Relaxed point defects in NbFeSi2 (Pbam)

Each is one defect in a periodic cell, named by the atoms that it adds and removes. Nearby atoms may have rearranged, and its site needn't be the most stable one. Unless it was free, the lattice is the bulk crystal's, which may come from another functional.

Au in place of one Fe atom (AuFe23Nb24Si48, net moment 1.3 μB), relaxed in r2SCAN:
96
Lattice="8.6517 0 7.536 0 -9.656 -7.536 17.3034 -19.3121 -15.072" pbc="T T T"
Si 16.95 -25.292 -18.832
Fe 20.858 -26.592 -16.951
Nb 23.111 -28.497 -16.927
Nb 18.794 -24.607 -16.919
Nb 15.821 -23.662 -16.919
Si 24.855 -27.855 -15.123
Nb 23.067 -25.867 -15.081
Si 20.565 -25.171 -15.071
Si 17.656 -22.993 -15.077
Nb 15.842 -21.06 -15.094
Si 13.318 -20.458 -15.073
Fe 25.179 -26.5 -13.182
Fe 21.629 -24.14 -13.231
Fe 18.079 -21.78 -13.182
Nb 14.427 -18.841 -13.231
Fe 12.208 -16.935 -13.191
Au 17.303 -19.312 -13.098
Si 20.232 -22.409 -12.467
Si 10.051 -17.568 -12.468
Si 14.374 -16.215 -12.467
Si 15.797 -21.223 -12.438
Si 22.619 -23.143 -11.306
Si 22.018 -20.474 -11.31
Si 12.589 -18.151 -11.31
Si 8.281 -15.66 -11.321
Si 11.988 -15.481 -11.306
Si 18.472 -20.518 -11.204
Si 16.135 -18.106 -11.204
Si 20.231 -22.406 -10.136
Si 18.694 -17.583 -10.147
Si 14.376 -16.218 -10.136
Fe 22.396 -21.683 -9.423
Nb 20.165 -19.774 -9.368
Fe 17.303 -19.312 -9.44
Nb 14.442 -18.85 -9.368
Fe 12.211 -16.941 -9.423
Fe 16.535 -16.83 -9.382
Nb 10.134 -14.962 -9.383
Fe 12.978 -14.484 -9.368
Nb 7.161 -14.017 -9.383
Fe 9.42 -12.138 -9.382
Si 16.257 -18.298 -7.56
Si 9.698 -10.67 -7.56
Si 21.286 -18.167 -7.535
Nb 18.757 -17.568 -7.535
Nb 14.437 -16.224 -7.533
Si 16.971 -15.615 -7.528
Si 11.918 -15.518 -7.54
Si 8.984 -13.353 -7.528
Si 14.037 -13.45 -7.54
Nb 11.518 -12.744 -7.533
Nb 7.198 -11.4 -7.535
Si 4.669 -10.801 -7.535
Fe 16.535 -16.868 -5.665
Nb 18.786 -14.953 -5.686
Fe 12.978 -14.484 -5.703
Nb 15.809 -14.046 -5.71
Fe 9.421 -12.1 -5.665
Fe 13.707 -12.043 -5.666
Nb 11.477 -10.122 -5.702
Fe 8.652 -9.656 -5.7
Nb 5.826 -9.19 -5.702
Fe 3.596 -7.269 -5.666
Si 11.571 -12.732 -4.933
Si 7.252 -11.4 -4.932
Si 1.506 -7.745 -4.902
Si 5.733 -6.58 -4.933
Si 13.96 -13.492 -3.778
Si 17.656 -13.332 -3.76
Si 13.334 -10.837 -3.772
Si 9.632 -10.647 -3.761
Si 7.671 -8.666 -3.761
Si 3.97 -8.475 -3.772
Si 3.344 -5.82 -3.778
Si 11.581 -12.74 -2.612
Si 15.913 -11.385 -2.611
Si 10.044 -7.917 -2.608
Si 5.722 -6.572 -2.612
Fe 13.748 -12.032 -1.879
Nb 11.496 -10.127 -1.855
Fe 7.874 -7.185 -1.909
Fe 0.777 -2.471 -1.909
Fe 8.652 -9.656 -1.802
Fe 4.326 -4.828 -1.848
Si 1.1 -1.113 -0.051
Si 12.637 -8.51 -0.001
Nb 10.113 -7.908 -0.022
Si 8.299 -5.975 -0.005
Si 5.39 -3.797 0.001
Nb 2.888 -3.102 -0.009
Nb 10.146 -5.266 1.826
Nb 7.17 -4.359 1.85
Nb 2.876 -0.471 1.841
Fe 5.096 -2.377 1.881
Si 9.022 -3.652 3.751
Si 7.26 -1.739 4.928

Au in place of one Si atom (AuFe24Nb24Si47), relaxed in r2SCAN:
96
Lattice="8.6517 0 7.536 0 -9.656 -7.536 17.3034 -19.3121 -15.072" pbc="T T T"
Si 18.702 -27.204 -20.005
Si 16.912 -25.404 -18.839
Nb 23.129 -28.503 -16.914
Fe 20.848 -26.596 -16.947
Nb 18.815 -24.618 -16.792
Nb 15.778 -23.673 -16.764
Si 24.905 -27.938 -15.075
Nb 23.089 -25.889 -15.084
Nb 15.853 -21.052 -15.056
Si 13.323 -20.451 -15.076
Si 20.603 -25.173 -15.041
Si 17.643 -23.006 -15.002
Fe 25.196 -26.502 -13.209
Fe 21.651 -24.135 -13.23
Fe 18.083 -21.752 -13.165
Fe 17.299 -19.297 -13.22
Nb 14.47 -18.833 -13.231
Fe 12.222 -16.941 -13.186
Si 20.248 -22.396 -12.46
Si 15.902 -21.049 -12.461
Si 10.059 -17.565 -12.463
Si 14.4 -16.219 -12.472
Si 22.691 -23.181 -11.303
Si 22.018 -20.483 -11.303
Si 18.303 -20.28 -11.303
Si 16.303 -18.314 -11.303
Si 12.618 -18.138 -11.303
Si 8.28 -15.65 -11.303
Si 12.009 -15.48 -11.303
Si 20.248 -22.396 -10.146
Si 18.702 -17.548 -10.137
Si 14.401 -16.219 -10.134
Fe 22.425 -21.694 -9.418
Nb 20.16 -19.777 -9.396
Fe 17.299 -19.297 -9.386
Nb 14.47 -18.833 -9.375
Fe 12.222 -16.941 -9.42
Fe 16.544 -16.846 -9.397
Nb 10.153 -14.955 -9.397
Fe 12.999 -14.479 -9.376
Nb 7.149 -14.014 -9.4
Fe 9.431 -12.096 -9.441
Si 11.952 -15.517 -7.565
Si 8.992 -13.35 -7.604
Si 9.717 -10.632 -7.58
Si 16.253 -18.281 -7.531
Si 21.292 -18.171 -7.538
Nb 18.767 -17.56 -7.527
Nb 14.437 -16.233 -7.522
Si 16.961 -15.634 -7.492
Si 14.001 -13.449 -7.487
Nb 11.515 -12.731 -7.544
Nb 7.202 -11.395 -7.55
Si 4.671 -10.795 -7.531
Fe 9.464 -12.053 -5.781
Nb 18.804 -14.955 -5.674
Fe 12.954 -14.493 -5.672
Nb 15.801 -14.014 -5.67
Fe 13.735 -12.019 -5.653
Nb 11.494 -10.116 -5.694
Fe 8.654 -9.646 -5.692
Nb 5.826 -9.191 -5.692
Fe 3.545 -7.284 -5.659
Fe 16.529 -16.858 -5.643
Si 11.564 -12.744 -4.932
Si 7.28 -11.414 -4.942
Si 5.714 -6.58 -4.923
Si 13.951 -13.473 -3.767
Si 17.677 -13.321 -3.767
Si 13.349 -10.815 -3.767
Si 9.65 -10.648 -3.767
Si 7.663 -8.657 -3.767
Si 3.968 -8.476 -3.767
Si 3.237 -5.849 -3.767
Si 11.564 -12.744 -2.602
Si 15.903 -11.393 -2.609
Si 10.059 -7.909 -2.607
Si 5.714 -6.58 -2.611
Fe 13.735 -12.019 -1.881
Fe 7.877 -7.201 -1.891
Fe 4.302 -4.837 -1.862
Nb 11.494 -10.115 -1.841
Fe 8.654 -9.646 -1.842
Fe 0.812 -2.397 -1.753
Si 12.641 -8.515 0.004
Nb 10.116 -7.904 -0.007
Si 8.309 -5.978 -0.042
Si 5.349 -3.793 -0.047
Nb 2.863 -3.075 0.01
Si 1.065 -0.976 0.047
Nb 10.164 -5.306 1.722
Nb 7.127 -4.361 1.694
Fe 5.121 -2.382 1.884
Nb 2.856 -0.465 1.862
Au 8.917 -3.804 3.769
Si 7.28 -1.758 4.944
